Relaxed surfaces of CuPt2 (P-3m1)

Miller indices refer to the conventional cell with roughly a = 2.7 Å, c = 6.6 Å. A slab's termination, or an adsorbate's site, needn't be the most stable one. Unless it was free, the lattice is the bulk crystal's, which may come from another functional.

A (01-11) slab (7 Cu and 14 Pt atoms), relaxed in r2SCAN+rVV10:
21
Lattice="2.7167 0 0 -1.3583 6.991 0 0 0 27.5816" pbc="T T F"
Pt 0 4.768 7.132
Cu 0 0.089 7.167
Pt 1.358 2.34 7.155
Cu 1.358 0.828 9.341
Pt 1.358 5.591 9.326
Pt 0 3.045 9.422
Pt 0 6.355 11.53
Cu 0 1.594 11.587
Pt 1.358 3.828 11.617
Pt 0 0.137 13.753
Cu 1.358 2.375 13.791
Pt 0 4.613 13.828
Pt 1.358 0.922 15.964
Cu 0 3.157 15.994
Pt 1.358 5.386 16.052
Pt 0 1.706 18.159
Cu 1.358 3.923 18.241
Pt 0 6.15 18.255
Pt 1.358 2.411 20.427
Cu 0 4.661 20.415
Pt 1.358 6.974 20.45

A (02-21) slab (20 Cu and 40 Pt atoms), relaxed in r2SCAN+rVV10:
60
Lattice="2.7167 0 0 0 26.7499 0 0 0 25.8002" pbc="T T F"
Cu 0 0.359 7.479
Pt 1.358 2.528 7.582
Pt 0 15.985 7.627
Pt 0 4.863 7.923
Pt 1.358 18.305 7.896
Cu 1.358 7.062 8.332
Cu 0 20.462 8.312
Pt 1.358 22.635 8.628
Pt 0 9.242 8.653
Pt 0 24.993 8.888
Pt 1.358 11.601 8.958
Cu 0 13.823 9.261
Cu 1.358 0.479 9.52
Pt 0 2.684 9.929
Pt 1.358 15.989 9.918
Pt 1.358 5.206 10.242
Pt 0 18.545 10.226
Cu 0 7.393 10.596
Cu 1.358 20.743 10.567
Pt 1.358 9.557 11.012
Pt 0 22.913 10.98
Pt 0 12.062 11.27
Pt 1.358 25.386 11.278
Cu 0 0.841 11.764
Cu 1.358 14.215 11.75
Pt 1.358 3.049 12.214
Pt 0 16.399 12.208
Pt 0 5.559 12.526
Pt 1.358 18.901 12.503
Cu 1.358 7.736 12.914
Cu 0 21.083 12.886
Pt 0 9.918 13.297
Pt 1.358 23.26 13.274
Pt 1.358 12.42 13.592
Pt 0 25.77 13.586
Cu 1.358 1.228 14.036
Cu 0 14.604 14.05
Pt 0 3.433 14.523
Pt 1.358 16.757 14.53
Pt 1.358 5.907 14.82
Pt 0 19.262 14.789
Cu 0 8.076 15.234
Cu 1.358 21.426 15.205
Pt 1.358 10.274 15.574
Pt 0 23.613 15.558
Pt 0 12.83 15.882
Pt 1.358 26.135 15.871
Cu 0 1.59 16.28
Cu 1.358 14.996 16.539
Pt 0 17.218 16.843
Pt 1.358 3.826 16.912
Pt 1.358 19.577 17.148
Pt 0 6.184 17.172
Cu 1.358 8.357 17.488
Cu 0 21.757 17.468
Pt 0 10.514 17.904
Pt 1.358 23.957 17.877
Pt 1.358 12.834 18.173
Pt 0 26.291 18.219
Cu 1.358 1.71 18.321

A (10-10) slab (7 Cu and 14 Pt atoms), relaxed in r2SCAN+rVV10 with the first 9 atoms held:
21
Lattice="2.7167 0 0 0 6.5832 0 0 0 29.9048" pbc="T T F"
Cu 0 0 11.815
Pt 1.358 2.092 12.6
Pt 0 4.491 13.384
Cu 1.358 0 14.168
Pt 0 2.092 14.952
Pt 1.358 4.491 15.737
Cu 0 0 16.521
Pt 1.358 2.092 17.305
Pt 0 4.491 18.089
Cu 0 0.187 7.466
Pt 1.358 2.289 7.911
Pt 0 4.52 8.587
Cu 1.358 0.017 9.534
Pt 0 2.118 10.272
Pt 1.358 4.502 11.015
Cu 1.358 0 18.848
Pt 0 2.053 19.658
Pt 1.358 4.519 20.405
Cu 0 6.536 21.343
Pt 1.358 2.015 22.019
Pt 0 4.23 22.694

A (02-23) slab (10 Cu and 20 Pt atoms), relaxed in r2SCAN+rVV10:
30
Lattice="2.7167 0 0 -1.3583 14.9389 0 0 0 24.1458" pbc="T T F"
Pt 1.358 2.007 7.205
Cu 1.358 14.793 7.386
Pt 0 12.62 7.767
Pt 1.358 10.274 8.155
Cu 0 8.098 8.472
Pt 1.358 5.892 8.763
Pt 0 3.472 9.022
Cu 1.358 1.18 9.538
Pt 1.358 13.847 9.801
Pt 0 11.337 10.292
Cu 1.358 9.156 10.565
Pt 0 6.973 10.852
Pt 1.358 4.456 11.199
Cu 0 2.264 11.475
Pt 1.358 0.029 11.827
Pt 1.358 12.442 12.319
Cu 0 10.208 12.671
Pt 1.358 8.016 12.947
Pt 0 5.498 13.294
Cu 1.358 3.315 13.581
Pt 0 1.135 13.854
Pt 0 13.563 14.345
Cu 1.358 11.292 14.608
Pt 0 8.999 15.124
Pt 1.358 6.58 15.383
Cu 0 4.374 15.674
Pt 1.358 2.198 15.99
Pt 1.358 14.791 16.379
Cu 0 12.618 16.76
Pt 1.358 10.464 16.941

A (02-21) slab (10 Cu and 20 Pt atoms), relaxed in r2SCAN+rVV10 with the first 12 atoms held:
30
Lattice="2.7167 0 0 -1.3583 13.375 0 0 0 25.3962" pbc="T T F"
Cu 0 7.308 10.584
Pt 1.358 9.506 10.988
Pt 0 12.005 11.338
Cu 0 0.828 11.742
Pt 1.358 3.025 12.146
Pt 0 5.524 12.496
Cu 1.358 7.722 12.9
Pt 0 9.92 13.304
Pt 1.358 12.419 13.654
Cu 1.358 1.242 14.058
Pt 0 3.439 14.462
Pt 1.358 5.938 14.812
Cu 0 0.285 7.48
Pt 1.358 2.46 7.523
Pt 0 4.802 7.882
Cu 1.358 7.003 8.315
Pt 0 9.183 8.645
Pt 1.358 11.554 8.935
Cu 1.358 0.412 9.515
Pt 0 2.621 9.864
Pt 1.358 5.137 10.205
Cu 0 8.096 15.232
Pt 1.358 10.284 15.587
Pt 0 12.857 15.922
Cu 0 1.66 16.497
Pt 1.358 3.868 16.789
Pt 0 6.224 17.164
Cu 1.358 8.391 17.506
Pt 0 10.551 17.914
Pt 1.358 12.871 18.206

A (10-15) slab (10 Cu and 20 Pt atoms), relaxed in r2SCAN+rVV10:
30
Lattice="2.7167 0 0 1.3583 13.4804 0 0 0 26.6805" pbc="T T F"
Pt 2.717 0.788 7.28
Cu 2.717 3.08 8.338
Pt 2.717 12.2 8.3
Pt 1.358 10.157 9.344
Cu 1.358 1.114 9.431
Pt 2.717 5.573 9.356
Pt 2.717 8.093 10.366
Pt 1.358 3.544 10.475
Cu 1.358 12.548 10.483
Cu 2.717 10.476 11.549
Pt 2.717 1.497 11.599
Pt 1.358 6.146 11.729
Cu 1.358 8.485 12.688
Pt 2.717 12.891 12.661
Pt 2.717 4.093 12.917
Pt 1.358 10.82 13.764
Pt 1.358 2.021 14.02
Cu 2.717 6.428 13.993
Pt 2.717 8.767 14.951
Cu 1.358 4.437 15.131
Pt 1.358 13.416 15.082
Cu 2.717 2.365 16.197
Pt 2.717 11.369 16.206
Pt 1.358 6.82 16.314
Cu 1.358 0.319 17.25
Pt 2.717 4.756 17.336
Pt 1.358 9.339 17.324
Cu 1.358 11.832 18.342
Pt 1.358 2.713 18.38
Pt 2.717 0.645 19.4

A (13-42) slab (16 Cu and 32 Pt atoms), relaxed in r2SCAN+rVV10:
48
Lattice="8.092 0 0 2.6196 8.1239 0 0 0 23.8607" pbc="T T F"
Pt 1.348 2.402 7.262
Pt 4.126 2.434 7.251
Cu 6.787 2.442 7.363
Cu 5.429 4.611 7.832
Pt 8.058 4.592 7.816
Pt 2.771 4.659 7.78
Cu 4.057 6.79 8.397
Pt 6.694 6.759 8.413
Pt 9.478 6.824 8.395
Pt 2.669 0.814 8.974
Pt 5.496 0.931 8.95
Cu 8.139 0.88 8.956
Pt 4.142 3.24 9.723
Cu 6.753 3.182 9.737
Pt 1.263 3.099 9.768
Pt 2.768 5.519 10.334
Cu 5.379 5.465 10.33
Pt 7.983 5.384 10.41
Cu 4.002 7.706 10.944
Pt 9.481 7.772 10.921
Pt 6.613 7.646 10.991
Pt 2.615 1.744 11.645
Cu 8.098 1.81 11.61
Pt 5.484 1.882 11.591
Pt 4.109 4.148 12.216
Pt 9.332 4.01 12.269
Cu 6.717 4.082 12.25
Pt 7.954 6.244 12.94
Cu 5.341 6.31 12.917
Pt 2.731 6.37 12.87
Cu 1.345 0.427 13.531
Pt 3.956 0.373 13.527
Pt 6.833 0.508 13.451
Pt 2.582 2.652 14.138
Cu 8.063 2.71 14.124
Pt 5.461 2.793 14.093
Cu 6.677 5.012 14.905
Pt 9.32 4.961 14.911
Pt 4.055 5.078 14.887
Pt 2.649 7.257 15.448
Cu 5.287 7.226 15.464
Pt 7.957 7.192 15.466
Cu 1.295 1.281 16.029
Pt 6.758 1.3 16.045
Pt 3.952 1.233 16.081
Cu 8.029 3.45 16.498
Pt 2.598 3.458 16.61
Pt 5.376 3.49 16.599

A (01-15) slab (10 Cu and 20 Pt atoms), relaxed in r2SCAN+rVV10:
30
Lattice="2.7167 0 0 -1.3583 13.4804 0 0 0 27.4465" pbc="T T F"
Pt 1.358 1.687 7.324
Pt 0 3.776 8.337
Cu 1.358 13.456 8.638
Pt 1.358 5.816 9.375
Cu 1.358 2.079 9.812
Pt 0 11.774 10.042
Pt 0 7.839 10.481
Cu 0 4.152 10.893
Pt 0 0.337 11.226
Pt 1.358 9.902 11.533
Cu 1.358 6.207 11.979
Pt 1.358 2.405 12.338
Pt 0 11.874 12.889
Cu 0 8.293 13.118
Pt 0 4.505 13.435
Pt 0 0.493 14.011
Cu 1.358 10.185 14.329
Pt 1.358 6.603 14.557
Pt 1.358 2.592 15.108
Cu 0 12.271 15.467
Pt 0 8.576 15.914
Pt 0 4.66 16.221
Cu 0 0.845 16.554
Pt 1.358 10.638 16.965
Pt 1.358 6.703 17.405
Cu 1.358 2.919 17.634
Pt 0 12.661 18.072
Cu 0 5.022 18.809
Pt 0 1.222 19.11
Pt 1.358 3.31 20.123

A (03-31) slab (14 Cu and 28 Pt atoms), relaxed in r2SCAN+rVV10:
42
Lattice="2.7167 0 0 -1.3583 19.8893 0 0 0 24.8386" pbc="T T F"
Pt 1.358 2.584 7.25
Pt 0 4.882 7.654
Cu 1.358 13.614 7.723
Pt 0 15.774 7.891
Cu 1.358 7.003 8.197
Pt 1.358 18.082 8.311
Pt 0 9.136 8.68
Cu 1.358 0.364 8.779
Pt 1.358 11.469 9.079
Pt 0 2.478 9.543
Cu 0 13.665 9.773
Pt 1.358 4.993 9.998
Pt 1.358 15.842 10.25
Cu 0 7.16 10.476
Pt 0 18.34 10.655
Pt 1.358 9.298 11.046
Cu 0 0.577 11.256
Pt 0 11.748 11.469
Pt 1.358 2.728 11.854
Cu 1.358 13.906 12.035
Pt 0 5.215 12.291
Pt 0 16.066 12.547
Cu 1.358 7.375 12.804
Pt 1.358 18.553 12.985
Pt 0 9.533 13.369
Cu 1.358 0.815 13.582
Pt 1.358 11.983 13.793
Pt 0 2.941 14.184
Cu 0 14.121 14.362
Pt 1.358 5.439 14.589
Pt 1.358 16.288 14.841
Cu 0 7.615 15.066
Pt 0 18.803 15.296
Pt 1.358 9.812 15.76
Cu 0 1.028 16.059
Pt 0 12.145 16.158
Pt 1.358 3.199 16.527
Cu 1.358 14.277 16.642
Pt 0 5.507 16.947
Cu 1.358 7.666 17.116
Pt 0 16.399 17.185
Pt 1.358 18.697 17.588
